Relaxed point defects in MgIn4ON4 (Pmn21)

Each is one defect in a periodic cell, named by the atoms that it adds and removes. Nearby atoms may have rearranged, and its site needn't be the most stable one. Unless it was free, the lattice is the bulk crystal's, which may come from another functional.

Mg in place of one N atom (In48Mg13N47O12, charge +1), loosely relaxed in r2SCAN+rVV10:
120
Lattice="0 0 9.7777 10.4643 0 0 0 17.4024 0" pbc="T T T"
Mg 6.949 0.755 0.004
Mg 10.458 0.758 0.005
In 6.923 4.148 0.062
In 3.507 4.164 0.071
In 3.542 7.882 0.054
In 6.947 7.869 0.089
O 1.755 0.739 1.105
O 8.693 0.717 1.1
N 1.761 11.415 1.132
N 8.714 11.396 1.138
O 5.217 0.771 1.156
N 8.74 4.229 1.212
N 1.698 4.28 1.247
N 1.728 7.824 1.19
N 8.763 7.767 1.242
N 5.239 11.355 1.175
N 1.751 15.009 1.198
N 5.235 14.999 1.212
N 8.719 14.996 1.198
N 5.219 4.178 1.33
N 5.233 7.844 1.33
In 8.701 9.647 2.342
In 1.785 9.665 2.331
In 8.721 13.187 2.349
In 1.768 2.444 2.404
In 8.669 2.421 2.395
In 5.228 6.014 2.44
In 1.671 6.088 2.448
In 1.752 13.198 2.351
In 5.235 13.178 2.355
In 8.798 5.983 2.463
In 5.236 9.649 2.484
Mg 1.742 16.619 2.454
Mg 5.229 16.617 2.462
Mg 8.719 16.605 2.454
In 5.22 2.436 2.569
N 0.012 9.765 3.54
N 10.452 2.184 3.554
N 0.004 13.186 3.598
N 3.49 13.16 3.613
N 6.982 13.16 3.611
O 10.462 16.618 3.568
O 3.482 16.67 3.577
O 6.979 16.668 3.576
N 3.433 2.412 3.732
N 7.009 2.409 3.731
N 3.443 6.016 3.653
N 7.015 6.006 3.651
N 3.453 9.59 3.681
N 7.023 9.587 3.678
In 10.376 3.983 4.556
In 0.068 7.988 4.575
In 7.029 7.788 4.844
In 3.483 11.402 4.85
In 6.993 11.402 4.844
Mg 10.457 0.679 4.937
Mg 3.467 0.757 4.938
Mg 6.984 0.755 4.941
In 3.42 4.237 4.858
In 6.997 4.231 4.867
In 3.474 7.795 4.851
In 0.004 11.463 4.853
In 0.002 14.898 4.881
In 3.487 14.908 4.864
In 6.981 14.906 4.863
O 5.224 0.765 6.04
O 1.724 0.772 6.051
O 8.727 0.77 6.056
N 5.207 4.247 6.088
N 1.567 4.384 6.077
N 8.807 4.381 6.128
N 8.882 7.641 6.063
N 1.646 7.657 6.093
N 5.253 7.784 6.079
N 1.742 11.368 6.098
N 5.241 11.376 6.081
N 8.73 11.364 6.098
N 1.75 15.004 6.095
N 5.235 15.008 6.073
N 8.718 15 6.095
Mg 10.436 5.936 6.232
In 8.76 9.553 7.243
In 5.236 13.204 7.239
In 1.698 2.534 7.315
In 5.213 2.496 7.347
In 8.718 2.525 7.341
In 5.227 6.021 7.294
In 1.73 9.566 7.26
In 5.25 9.593 7.269
In 1.752 13.197 7.269
In 8.718 13.193 7.268
Mg 5.231 16.616 7.338
Mg 1.746 16.624 7.36
Mg 8.716 16.619 7.362
In 2.044 6.035 7.536
In 8.389 6.045 7.554
N 10.454 6.016 8.407
N 3.445 2.454 8.549
N 7.013 9.532 8.508
N 0.004 9.577 8.517
N 3.488 9.558 8.496
N 0.002 13.181 8.501
N 3.504 13.183 8.499
N 6.967 13.171 8.5
O 0 16.653 8.458
O 3.499 16.665 8.454
O 6.962 16.652 8.455
N 6.967 2.428 8.564
N 10.452 2.413 8.567
N 3.659 6.019 8.748
N 6.778 6.022 8.77
In 10.46 4.221 9.7
In 0.001 7.805 9.703
In 0.004 11.392 9.68
In 3.507 11.39 9.672
In 6.972 11.377 9.672
Mg 3.489 0.775 9.774
In 0.003 14.91 9.768
In 3.496 14.916 9.764
In 6.974 14.905 9.765

Mg in place of one N atom (In48Mg13N47O12, charge +3), loosely relaxed in r2SCAN+rVV10:
120
Lattice="0 0 9.7777 10.4643 0 0 0 17.4024 0" pbc="T T T"
Mg 0 0.796 0.035
In 10.46 14.915 0.021
Mg 3.53 0.821 0.125
Mg 6.933 0.821 0.126
In 3.52 14.886 0.102
In 6.935 14.885 0.102
N 1.754 11.385 1.137
N 8.699 11.385 1.136
O 1.718 0.78 1.191
O 5.232 0.784 1.247
O 8.748 0.78 1.19
N 5.235 4.231 1.214
N 1.743 4.265 1.188
N 8.727 4.261 1.191
N 1.746 7.832 1.153
N 5.23 7.828 1.167
N 8.715 7.833 1.153
N 5.228 11.431 1.183
N 5.227 15.002 1.332
N 8.731 15.049 1.257
N 1.722 15.05 1.257
In 1.786 13.155 2.318
In 8.668 13.154 2.318
In 1.74 2.564 2.427
In 8.732 2.56 2.428
In 1.765 6.08 2.362
In 5.233 6.059 2.376
In 8.702 6.08 2.362
In 1.751 9.614 2.354
In 5.229 9.623 2.36
In 8.708 9.614 2.354
In 5.233 2.53 2.508
In 5.228 13.174 2.456
Mg 5.23 16.642 2.544
Mg 1.757 16.664 2.525
Mg 8.704 16.663 2.526
N 10.459 13.021 3.498
N 0 6.047 3.595
N 3.487 6.037 3.629
N 6.978 6.037 3.627
N 3.484 9.627 3.616
N 6.972 9.627 3.616
N 10.461 9.579 3.59
O 3.474 16.687 3.636
O 6.986 16.687 3.636
N 3.437 2.42 3.712
N 7.032 2.419 3.706
N 3.45 13.21 3.671
N 7.005 13.211 3.672
O 10.463 16.766 3.771
Mg 0.004 1.195 4.681
In 10.459 14.657 4.706
In 3.496 4.27 4.836
In 6.976 4.269 4.834
In 0.003 4.367 4.848
In 3.492 7.839 4.81
In 6.971 7.839 4.808
In 10.463 7.832 4.823
In 10.46 11.31 4.829
In 3.478 11.392 4.837
In 6.978 11.392 4.837
Mg 3.483 0.787 4.945
Mg 6.983 0.788 4.944
In 3.464 14.943 4.921
In 6.992 14.944 4.922
O 1.568 0.705 6.07
O 8.897 0.706 6.07
O 5.233 0.762 6.06
N 1.731 4.211 6.071
N 5.236 4.234 6.082
N 8.739 4.215 6.072
N 1.746 7.829 6.058
N 5.231 7.819 6.057
N 8.715 7.828 6.059
N 1.729 11.437 6.082
N 5.227 11.421 6.076
N 8.726 11.437 6.082
N 5.227 15.049 6.132
N 1.62 15.133 6.112
N 8.835 15.135 6.114
Mg 10.461 16.683 6.213
In 5.229 9.611 7.242
In 5.234 6.049 7.262
In 1.748 6.062 7.269
In 8.716 6.062 7.272
In 1.745 9.622 7.263
In 8.713 9.622 7.262
In 1.722 13.23 7.273
In 5.227 13.211 7.269
In 8.731 13.23 7.273
In 1.73 2.522 7.393
In 5.236 2.518 7.359
In 8.74 2.524 7.391
Mg 5.23 16.651 7.411
Mg 2.021 16.626 7.559
Mg 8.439 16.629 7.562
O 10.462 16.691 8.342
N 0 6.041 8.501
N 3.488 6.012 8.511
N 6.977 6.01 8.518
N 3.493 9.612 8.493
N 6.963 9.61 8.491
N 10.461 9.616 8.491
N 3.472 13.234 8.517
N 6.98 13.234 8.516
N 10.458 13.213 8.531
N 0.002 2.431 8.604
N 3.485 2.388 8.573
N 6.985 2.386 8.574
O 3.608 16.675 8.622
O 6.851 16.675 8.623
In 3.503 4.233 9.718
In 6.968 4.23 9.72
In 0.003 4.278 9.709
In -0.001 7.84 9.692
In 3.493 7.828 9.688
In 6.97 7.828 9.69
In 3.5 11.394 9.679
In 6.955 11.393 9.677
In 10.46 11.387 9.692

Mg in place of one N atom (In48Mg13N47O12, charge +2, atomic moments summing to 0.6 μB), loosely relaxed in r2SCAN+rVV10:
120
Lattice="0 0 9.7777 10.4643 0 0 0 17.4024 0" pbc="T T T"
Mg 6.95 0.757 0.001
Mg 10.456 0.758 0.005
In 6.924 4.148 0.064
In 3.508 4.16 0.07
In 3.539 7.881 0.061
In 6.945 7.872 0.085
O 1.753 0.742 1.107
O 8.692 0.725 1.103
N 1.762 11.408 1.132
N 8.715 11.395 1.136
O 5.218 0.777 1.156
N 8.74 4.235 1.219
N 1.696 4.271 1.243
N 1.725 7.815 1.202
N 8.76 7.774 1.238
N 5.24 11.353 1.174
N 1.75 15.005 1.195
N 5.234 14.998 1.208
N 8.717 14.994 1.195
N 5.218 4.18 1.33
N 5.234 7.843 1.331
In 1.784 9.664 2.337
In 8.701 9.651 2.343
In 1.753 13.196 2.347
In 8.721 13.187 2.347
In 1.766 2.441 2.405
In 8.667 2.423 2.399
In 5.228 6.014 2.443
In 1.678 6.069 2.445
In 5.236 13.18 2.352
In 8.789 5.996 2.454
In 5.239 9.651 2.483
Mg 1.741 16.615 2.452
Mg 5.228 16.616 2.459
Mg 8.717 16.604 2.452
In 5.219 2.435 2.57
N 0.01 9.763 3.543
N 10.45 2.187 3.559
N 0.004 13.184 3.595
N 3.49 13.158 3.61
N 6.981 13.157 3.609
O 10.461 16.617 3.566
O 3.481 16.67 3.575
O 6.978 16.669 3.575
N 3.431 2.415 3.733
N 7.007 2.412 3.733
N 3.442 6.018 3.658
N 7.017 6.01 3.651
N 3.455 9.59 3.68
N 7.023 9.586 3.679
In 10.401 3.965 4.584
In 0.052 7.993 4.579
In 7.028 7.791 4.846
In 3.484 11.405 4.848
In 6.994 11.402 4.844
Mg 10.455 0.673 4.938
Mg 3.465 0.755 4.938
Mg 6.982 0.753 4.94
In 3.426 4.237 4.858
In 6.999 4.232 4.864
In 3.471 7.799 4.852
In 0.006 11.466 4.852
In 0.001 14.896 4.878
In 3.487 14.907 4.86
In 6.981 14.906 4.859
O 5.222 0.767 6.04
O 1.722 0.776 6.053
O 8.724 0.774 6.057
N 5.211 4.251 6.088
N 1.578 4.388 6.083
N 8.819 4.383 6.121
N 8.875 7.641 6.07
N 1.64 7.657 6.091
N 5.25 7.783 6.079
N 1.744 11.366 6.097
N 5.24 11.373 6.08
N 8.732 11.36 6.096
N 1.749 15.003 6.091
N 5.233 15.005 6.07
N 8.717 14.999 6.091
Mg 10.442 5.95 6.234
In 8.759 9.556 7.248
In 5.236 13.204 7.237
In 1.699 2.53 7.32
In 5.213 2.494 7.345
In 8.719 2.521 7.34
In 5.228 6.022 7.296
In 1.731 9.567 7.26
In 5.248 9.593 7.27
In 1.752 13.198 7.266
In 8.719 13.193 7.265
Mg 5.229 16.614 7.336
Mg 1.744 16.622 7.359
Mg 8.715 16.617 7.36
In 2.046 6.041 7.54
In 8.396 6.047 7.555
N 10.456 6.019 8.408
N 3.447 2.454 8.548
N 7.01 9.534 8.507
N 0.007 9.575 8.518
N 3.487 9.552 8.5
N 0.003 13.178 8.498
N 3.504 13.179 8.496
N 6.968 13.17 8.496
O 3.497 16.663 8.454
O 6.961 16.652 8.454
O 10.462 16.653 8.458
N 6.968 2.435 8.559
N 10.45 2.418 8.567
N 3.659 6.018 8.75
N 6.784 6.02 8.766
In 10.456 4.222 9.702
In 0.002 7.807 9.707
In 0.006 11.393 9.68
In 3.508 11.39 9.671
In 6.974 11.38 9.671
Mg 3.487 0.772 9.774
In 0.002 14.909 9.765
In 3.495 14.914 9.762
In 6.973 14.905 9.762

Mg in place of one In atom (In47Mg13N48O12, charge -1), loosely relaxed in r2SCAN+rVV10:
120
Lattice="0 0 9.7777 10.4643 0 0 0 17.4024 0" pbc="T T T"
In 3.445 14.91 0.043
In 7.019 14.91 0.043
Mg -0.001 0.713 0.051
Mg 3.491 0.762 0.054
Mg 6.978 0.762 0.054
O 1.752 0.756 1.177
O 5.235 0.754 1.177
O 8.719 0.756 1.175
N 1.746 4.225 1.23
N 5.233 4.225 1.233
N 8.72 4.225 1.23
N 1.744 7.809 1.224
N 5.232 7.807 1.226
N 8.72 7.809 1.224
N 1.742 11.385 1.214
N 5.231 11.38 1.214
N 8.72 11.384 1.214
N 1.671 15.015 1.184
N 5.231 15.003 1.223
N 8.792 15.013 1.184
In 1.72 13.237 2.349
In 8.742 13.236 2.349
In 1.744 6.023 2.418
In 5.233 6.022 2.423
In 8.722 6.023 2.418
In 1.741 9.613 2.411
In 5.232 9.606 2.419
In 8.723 9.613 2.41
In 5.231 13.197 2.389
In 1.745 2.479 2.486
In 5.234 2.484 2.494
In 8.724 2.479 2.486
Mg 1.732 16.594 2.464
Mg 5.234 16.614 2.488
Mg 8.734 16.593 2.465
N 3.473 13.174 3.629
N 6.988 13.172 3.629
N 10.462 13.169 3.647
O 0.002 16.655 3.617
O 3.487 16.652 3.607
O 6.982 16.652 3.606
N 0.002 2.398 3.711
N 3.488 2.397 3.713
N 6.98 2.397 3.713
N 0 6.014 3.674
N 3.486 6.014 3.674
N 6.978 6.014 3.675
N 0 9.593 3.668
N 3.485 9.594 3.666
N 6.979 9.594 3.666
In 3.477 11.401 4.846
In 6.986 11.401 4.847
Mg 0.003 0.759 4.949
Mg 3.483 0.755 4.949
Mg 6.987 0.754 4.949
In 0.001 4.212 4.864
In 3.487 4.213 4.865
In 6.98 4.212 4.865
In 0 7.81 4.864
In 3.486 7.811 4.863
In 6.979 7.81 4.863
In -0.001 11.398 4.852
In -0.001 14.899 4.913
In 3.48 14.897 4.907
In 6.983 14.897 4.907
O 1.742 0.739 6.075
O 5.235 0.746 6.063
O 8.728 0.739 6.075
N 1.743 4.223 6.123
N 5.233 4.228 6.116
N 8.723 4.223 6.123
N 1.743 7.807 6.117
N 5.232 7.807 6.11
N 8.721 7.807 6.117
N 1.742 11.396 6.11
N 5.23 11.391 6.09
N 8.72 11.397 6.11
N 1.744 14.999 6.129
N 5.231 15 6.118
N 8.717 14.999 6.128
In 1.744 6.021 7.314
In 5.233 6.024 7.309
In 8.722 6.02 7.314
In 1.741 9.612 7.303
In 5.232 9.611 7.293
In 8.724 9.612 7.302
In 1.713 13.202 7.327
In 5.231 13.194 7.292
In 8.749 13.202 7.327
In 1.743 2.477 7.38
In 5.234 2.484 7.371
In 8.725 2.476 7.38
Mg 1.714 16.6 7.412
Mg 5.234 16.611 7.386
Mg 8.754 16.599 7.412
N 3.49 9.593 8.548
N 6.973 9.593 8.548
N 3.491 13.173 8.54
N 6.969 13.173 8.539
O 0 16.593 8.531
O 3.493 16.658 8.496
O 6.974 16.658 8.496
N 0.001 2.382 8.606
N 3.492 2.402 8.595
N 6.975 2.402 8.595
N 0 6.011 8.569
N 3.49 6.015 8.564
N 6.975 6.015 8.564
N -0.001 9.604 8.558
N 10.462 13.236 8.59
In 0.001 7.817 9.749
In 0 11.435 9.728
In 3.485 11.391 9.742
In 6.978 11.391 9.741
In 0.001 4.202 9.753
In 3.49 4.213 9.753
In 6.977 4.213 9.753
In 3.49 7.813 9.751
In 6.976 7.813 9.751
Mg 0.001 14.955 9.755

In in place of one O atom (In49Mg12N48O11, charge +1), loosely relaxed in r2SCAN+rVV10:
120
Lattice="0 0 9.7777 10.4643 0 0 0 17.4024 0" pbc="T T T"
Mg 0.086 0.758 0.012
Mg 6.953 0.8 0.026
In 3.525 4.263 0.014
In 6.97 4.267 0.018
In 10.458 14.883 0.004
O 1.918 0.78 1.06
O 5.291 0.731 1.215
N 1.756 4.213 1.248
N 8.745 4.219 1.243
N 1.739 7.792 1.203
N 5.229 7.809 1.204
N 8.725 7.794 1.198
N 1.724 11.377 1.224
N 5.208 11.4 1.218
N 8.707 11.365 1.217
N 1.783 14.932 1.157
N 8.665 14.9 1.152
O 8.748 0.662 1.285
N 5.248 4.243 1.28
N 5.224 15.049 1.256
Mg 2.385 16.556 2.114
Mg 8.024 16.428 2.211
In 1.755 6.032 2.419
In 8.729 6.042 2.418
In 5.238 6.059 2.441
In 1.73 9.578 2.401
In 5.219 9.598 2.401
In 8.716 9.574 2.403
In 8.709 13.145 2.413
In 1.721 13.171 2.411
In 5.214 13.192 2.408
In 1.827 2.483 2.473
In 5.252 2.504 2.517
In 8.685 2.54 2.52
Mg 5.209 16.643 2.562
In 10.463 17.357 3.02
N 3.474 9.576 3.639
N 6.968 9.579 3.636
N 0.026 2.208 3.724
N 3.512 2.384 3.736
N 6.988 2.389 3.747
N 0.009 5.982 3.666
N 3.488 6.016 3.674
N 6.994 6.025 3.667
N 10.454 9.578 3.652
N 3.47 13.187 3.655
N 6.96 13.188 3.656
N 10.444 13.215 3.679
O 6.834 16.643 3.709
O 3.559 16.654 3.668
In 3.467 11.361 4.821
In 6.967 11.361 4.824
In 10.45 11.374 4.835
In 0.016 4.225 4.871
In 3.507 4.229 4.858
In 6.991 4.246 4.86
In 0 7.799 4.857
In 3.486 7.812 4.859
In 6.975 7.816 4.859
Mg 3.508 0.777 4.998
Mg 6.977 0.779 5.008
In 3.449 14.876 4.962
In 6.934 14.859 4.989
In 10.369 14.963 4.954
Mg 0.005 1.12 5.523
O 5.247 0.76 6.096
N 1.755 4.212 6.106
N 8.74 4.22 6.11
N 5.253 4.251 6.099
N 1.74 7.801 6.102
N 5.231 7.801 6.1
N 8.721 7.801 6.1
N 5.216 11.339 6.051
N 1.728 11.372 6.075
N 8.705 11.367 6.077
N 1.688 15.009 6.147
O 1.818 0.786 6.19
O 8.661 0.794 6.207
N 5.188 14.973 6.181
N 8.656 14.988 6.219
In 5.2 13.103 7.247
In 1.751 6.03 7.301
In 5.238 6.035 7.306
In 8.728 6.036 7.305
In 1.735 9.596 7.288
In 5.223 9.588 7.292
In 8.714 9.593 7.29
In 8.704 13.129 7.298
In 1.697 13.153 7.266
In 5.281 2.537 7.352
Mg 1.776 16.603 7.427
Mg 5.246 16.621 7.374
Mg 8.695 16.611 7.446
In 1.833 2.572 7.472
In 8.688 2.584 7.477
N 3.478 9.588 8.537
N 6.968 9.581 8.536
N 10.457 9.588 8.537
N 3.462 13.107 8.491
N 6.929 13.09 8.505
N 10.444 13.146 8.543
O 3.531 16.649 8.496
O 0.006 16.651 8.504
O 6.959 16.66 8.534
N 0.026 2.402 8.6
N 3.583 2.474 8.61
N 0.008 5.997 8.552
N 3.491 6.012 8.554
N 6.984 6.01 8.554
N 6.965 2.445 8.657
Mg 3.652 0.82 9.732
In 0.002 7.802 9.729
In 3.485 7.81 9.738
In 6.975 7.807 9.739
In 3.463 11.356 9.748
In 10.451 11.359 9.746
In 3.539 14.829 9.697
In 6.906 14.818 9.696
In 0.022 4.232 9.767
In 6.958 11.341 9.757

In in place of one O atom (In49Mg12N48O11, charge +3), relaxed in r2SCAN+rVV10:
120
Lattice="0 0 9.7777 10.4643 0 0 0 17.4024 0" pbc="T T T"
Mg 3.588 0.785 0.019
Mg 6.892 0.784 0.023
In 3.52 4.279 0.009
In 6.951 4.277 0.011
N 1.781 14.901 1.148
N 8.675 14.9 1.149
O 5.238 0.729 1.228
N 1.739 4.246 1.224
N 8.73 4.244 1.226
N 1.74 7.799 1.189
N 5.231 7.808 1.2
N 8.722 7.798 1.189
N 1.739 11.363 1.197
N 5.228 11.4 1.206
N 8.719 11.361 1.197
O 1.642 0.672 1.34
O 8.835 0.673 1.337
N 5.234 4.246 1.277
N 5.223 15.049 1.26
Mg 2.394 16.419 2.219
Mg 8.099 16.425 2.232
In 1.753 6.06 2.415
In 5.233 6.063 2.438
In 8.713 6.058 2.415
In 1.741 9.579 2.389
In 5.23 9.598 2.392
In 8.72 9.577 2.389
In 1.747 13.135 2.389
In 8.71 13.133 2.389
In 5.227 13.184 2.402
In 5.236 2.519 2.52
In 1.835 2.612 2.526
In 8.639 2.607 2.526
Mg 5.24 16.638 2.575
In 0.015 0.128 2.961
N 3.483 9.579 3.628
N 6.977 9.578 3.628
N 10.461 9.573 3.632
N 3.481 13.186 3.648
N 6.974 13.184 3.647
N 10.46 13.18 3.633
N 0.005 2.233 3.705
N 0 5.995 3.651
N 3.481 6.014 3.671
N 6.983 6.013 3.671
O 3.595 16.647 3.697
O 6.881 16.647 3.695
N 3.508 2.391 3.753
N 6.963 2.389 3.752
In -0.001 7.809 4.85
In 3.489 7.817 4.85
In 6.975 7.816 4.85
In 10.46 11.349 4.825
In 3.48 11.357 4.816
In 6.978 11.356 4.816
In 3.508 4.247 4.878
In 6.962 4.245 4.876
In 0.003 4.28 4.889
Mg 3.509 0.779 5.014
Mg 6.965 0.778 5.015
In 10.463 14.824 4.973
In 3.505 14.855 4.972
In 6.959 14.853 4.973
Mg 0.004 1.185 5.524
N 5.228 11.34 6.045
O 5.237 0.76 6.119
N 1.743 4.211 6.108
N 5.235 4.229 6.133
N 8.725 4.21 6.108
N 1.741 7.802 6.088
N 5.231 7.797 6.089
N 8.72 7.801 6.088
N 1.738 11.373 6.065
N 8.717 11.373 6.066
N 1.741 15.007 6.149
O 1.802 0.796 6.187
O 8.671 0.795 6.188
N 5.231 14.976 6.19
N 8.72 15.005 6.151
In 5.23 13.097 7.243
In 1.748 6.044 7.298
In 5.234 6.042 7.304
In 8.718 6.043 7.298
In 1.743 9.594 7.279
In 5.23 9.583 7.279
In 8.717 9.593 7.279
In 1.732 13.137 7.276
In 8.722 13.136 7.28
In 5.238 2.518 7.394
Mg 1.767 16.608 7.421
Mg 5.235 16.618 7.393
Mg 8.7 16.607 7.421
In 1.822 2.58 7.479
In 8.652 2.579 7.479
N 0 6.006 8.537
N 3.486 6.014 8.545
N 6.979 6.013 8.547
N 3.486 9.582 8.522
N 6.973 9.581 8.522
N 10.462 9.585 8.52
N 3.495 13.102 8.488
N 6.96 13.104 8.495
N 10.46 13.146 8.523
O 0.002 16.641 8.498
O 3.5 16.656 8.532
O 6.967 16.655 8.533
N 0.004 2.408 8.588
N 3.532 2.438 8.674
N 6.942 2.436 8.675
In 0.002 4.247 9.749
In -0.001 7.808 9.72
In 3.49 7.813 9.731
In 6.973 7.812 9.731
In 3.486 11.341 9.736
In 6.973 11.34 9.737
In 10.462 11.353 9.727
In 3.544 14.812 9.701
In 6.911 14.817 9.708
Mg 0.006 0.761 9.752
In 10.461 14.868 9.775

In in place of one N atom (In49Mg12N47O12, charge +2), loosely relaxed in r2SCAN+rVV10:
120
Lattice="0 0 9.7777 10.4643 0 0 0 17.4024 0" pbc="T T T"
In 10.461 14.919 0.027
Mg 3.558 0.793 0.069
Mg 6.906 0.793 0.077
In 3.517 14.887 0.109
In 6.936 14.882 0.117
O 1.768 0.672 1.055
O 8.704 0.681 1.072
N 1.754 4.301 1.124
N 8.721 4.305 1.126
O 5.231 0.769 1.232
N 5.235 4.233 1.229
N 1.745 7.822 1.187
N 5.232 7.847 1.214
N 8.72 7.824 1.186
N 1.757 11.377 1.151
N 5.231 11.434 1.192
N 8.702 11.377 1.151
N 1.72 15.023 1.271
N 5.224 14.994 1.341
N 8.736 15.025 1.273
In 1.68 2.503 2.233
In 8.778 2.51 2.233
In 1.784 13.144 2.337
In 8.675 13.144 2.337
In 1.748 6.043 2.381
In 8.719 6.049 2.382
In 5.233 6.053 2.389
In 1.753 9.609 2.372
In 5.232 9.641 2.389
In 8.711 9.611 2.373
In 5.231 2.514 2.5
In 5.228 13.173 2.466
Mg 5.23 16.642 2.539
Mg 1.769 16.668 2.504
Mg 8.696 16.666 2.513
N 10.461 13.016 3.52
N 3.364 2.409 3.638
N 7.107 2.405 3.636
N 3.482 6.039 3.63
N 6.984 6.038 3.629
N -0.001 9.573 3.608
N 3.484 9.637 3.633
N 6.978 9.636 3.634
O 3.477 16.678 3.623
O 6.982 16.677 3.624
N 0.001 5.986 3.656
N 3.454 13.2 3.68
N 7.004 13.2 3.679
O 10.457 16.785 3.809
In 0.023 1.62 4.554
In 0.001 14.645 4.748
In 3.468 4.246 4.806
In 7 4.244 4.805
In 0 7.821 4.837
In 3.489 7.836 4.808
In 6.975 7.835 4.809
In 10.462 11.304 4.846
Mg 3.477 0.79 4.93
Mg 6.99 0.786 4.937
In 3.481 11.395 4.858
In 6.98 11.395 4.858
In 3.463 14.945 4.916
In 6.999 14.944 4.916
In 10.457 4.448 5.112
O 5.229 0.77 6.025
N 5.234 4.223 6.032
N 5.231 7.826 6.05
N 1.751 7.854 6.065
N 8.712 7.852 6.065
N 1.73 11.437 6.098
N 5.23 11.416 6.099
N 8.729 11.434 6.097
N 5.23 15.034 6.115
N 1.628 15.108 6.102
N 8.832 15.104 6.104
Mg 10.437 16.849 6.083
O 1.747 0.648 6.151
O 8.677 0.626 6.183
N 1.816 4.287 6.173
N 8.641 4.287 6.181
In 5.233 6.037 7.231
In 5.235 2.522 7.333
In 1.793 6.12 7.322
In 8.671 6.118 7.325
In 1.748 9.63 7.282
In 5.231 9.599 7.258
In 8.715 9.627 7.281
In 1.724 13.229 7.283
In 5.23 13.218 7.278
In 8.736 13.225 7.283
In 1.746 2.508 7.388
In 8.716 2.496 7.38
Mg 5.228 16.647 7.372
Mg 1.997 16.569 7.554
Mg 8.445 16.554 7.57
O 10.458 16.663 8.316
N 0 6.086 8.491
N 3.534 6.051 8.539
N 6.929 6.05 8.542
N 3.496 9.61 8.514
N 6.965 9.608 8.512
N 10.463 9.62 8.512
N 3.475 13.23 8.526
N 6.984 13.229 8.527
N 10.461 13.21 8.543
N 3.507 2.398 8.575
N 6.959 2.397 8.58
N 10.461 2.428 8.583
O 3.616 16.634 8.591
O 6.829 16.63 8.607
In 3.528 4.244 9.701
In 6.943 4.243 9.701
In 0.006 4.293 9.658
In 0.001 7.847 9.722
In 3.504 7.837 9.733
In 6.961 7.837 9.734
In 3.503 11.397 9.691
In 6.958 11.395 9.69
In 10.463 11.39 9.709
Mg 0.002 0.766 9.757

In in place of one N atom (In49Mg12N47O12, charge +4), loosely relaxed in r2SCAN+rVV10:
120
Lattice="0 0 9.7777 10.4643 0 0 0 17.4024 0" pbc="T T T"
Mg 0 0.774 0.03
In 10.46 14.902 0.017
Mg 3.55 0.779 0.091
Mg 6.916 0.78 0.092
In 3.52 14.878 0.088
In 6.937 14.877 0.088
N 1.756 11.379 1.13
N 8.699 11.377 1.129
O 1.734 0.758 1.186
O 5.233 0.78 1.242
O 8.732 0.757 1.186
N 5.233 4.225 1.231
N 1.737 4.272 1.187
N 8.73 4.269 1.191
N 1.745 7.823 1.168
N 5.229 7.83 1.196
N 8.715 7.823 1.168
N 5.228 11.429 1.184
N 1.725 15.043 1.244
N 8.731 15.042 1.245
N 5.228 15.009 1.317
In 1.938 2.549 2.317
In 8.539 2.546 2.322
In 1.791 13.149 2.309
In 8.665 13.147 2.308
In 1.765 6.081 2.383
In 5.231 6.061 2.395
In 8.698 6.08 2.383
In 1.755 9.617 2.356
In 5.229 9.634 2.377
In 8.704 9.616 2.356
In 5.229 13.177 2.445
In 5.235 2.521 2.514
Mg 1.77 16.631 2.526
Mg 5.231 16.634 2.542
Mg 8.693 16.63 2.526
N 10.46 12.99 3.475
N 3.484 6.028 3.644
N 6.977 6.028 3.643
N 10.463 6.043 3.608
N 3.481 9.624 3.623
N 6.976 9.625 3.623
N 10.461 9.574 3.582
O 3.476 16.688 3.632
O 6.986 16.688 3.631
N 3.462 2.414 3.743
N 7.006 2.413 3.74
N 3.451 13.208 3.661
N 7.005 13.209 3.662
O -0.001 16.753 3.786
In 0.002 1.457 4.476
In 10.461 14.565 4.748
In 3.489 7.843 4.817
In 6.972 7.843 4.816
In 10.462 7.856 4.831
In 10.461 11.294 4.828
In 3.479 11.395 4.836
In 6.979 11.395 4.836
In 3.497 4.278 4.861
In 6.97 4.277 4.859
In 3.463 14.933 4.916
In 6.996 14.934 4.916
Mg 3.499 0.767 4.957
Mg 6.967 0.767 4.956
In 0.001 4.51 5.003
O 1.593 0.73 6.053
O 8.872 0.728 6.053
O 5.233 0.757 6.07
N 1.753 4.223 6.12
N 5.233 4.23 6.104
N 8.712 4.226 6.12
N 1.743 7.826 6.067
N 5.23 7.818 6.06
N 8.716 7.826 6.066
N 1.729 11.436 6.078
N 5.228 11.417 6.073
N 8.727 11.435 6.079
N 5.228 15.039 6.114
N 1.614 15.135 6.094
N 8.844 15.136 6.095
Mg 10.462 16.744 6.065
In 5.229 9.613 7.244
In 1.765 6.09 7.312
In 5.233 6.06 7.267
In 8.696 6.091 7.313
In 1.748 9.628 7.267
In 8.711 9.627 7.268
In 1.729 13.225 7.273
In 5.228 13.207 7.26
In 8.727 13.224 7.273
In 1.735 2.521 7.421
In 5.234 2.506 7.367
In 8.733 2.522 7.418
Mg 5.231 16.627 7.396
Mg 1.966 16.591 7.562
Mg 8.496 16.592 7.563
O 10.463 16.694 8.331
N 3.503 6.033 8.535
N 6.96 6.031 8.54
N 10.463 6.042 8.517
N 3.495 9.608 8.497
N 6.962 9.607 8.496
N 10.461 9.608 8.494
N 3.476 13.229 8.509
N 6.978 13.228 8.509
N 10.459 13.209 8.521
N 0.001 2.421 8.619
N 3.49 2.39 8.599
N 6.978 2.389 8.599
O 3.589 16.66 8.584
O 6.872 16.66 8.585
In 0.001 4.273 9.706
In 3.522 4.254 9.706
In 6.946 4.251 9.708
In 3.5 7.846 9.715
In 6.962 7.845 9.717
In 10.463 7.846 9.711
In 3.506 11.395 9.678
In 6.951 11.394 9.676
In 10.46 11.385 9.688
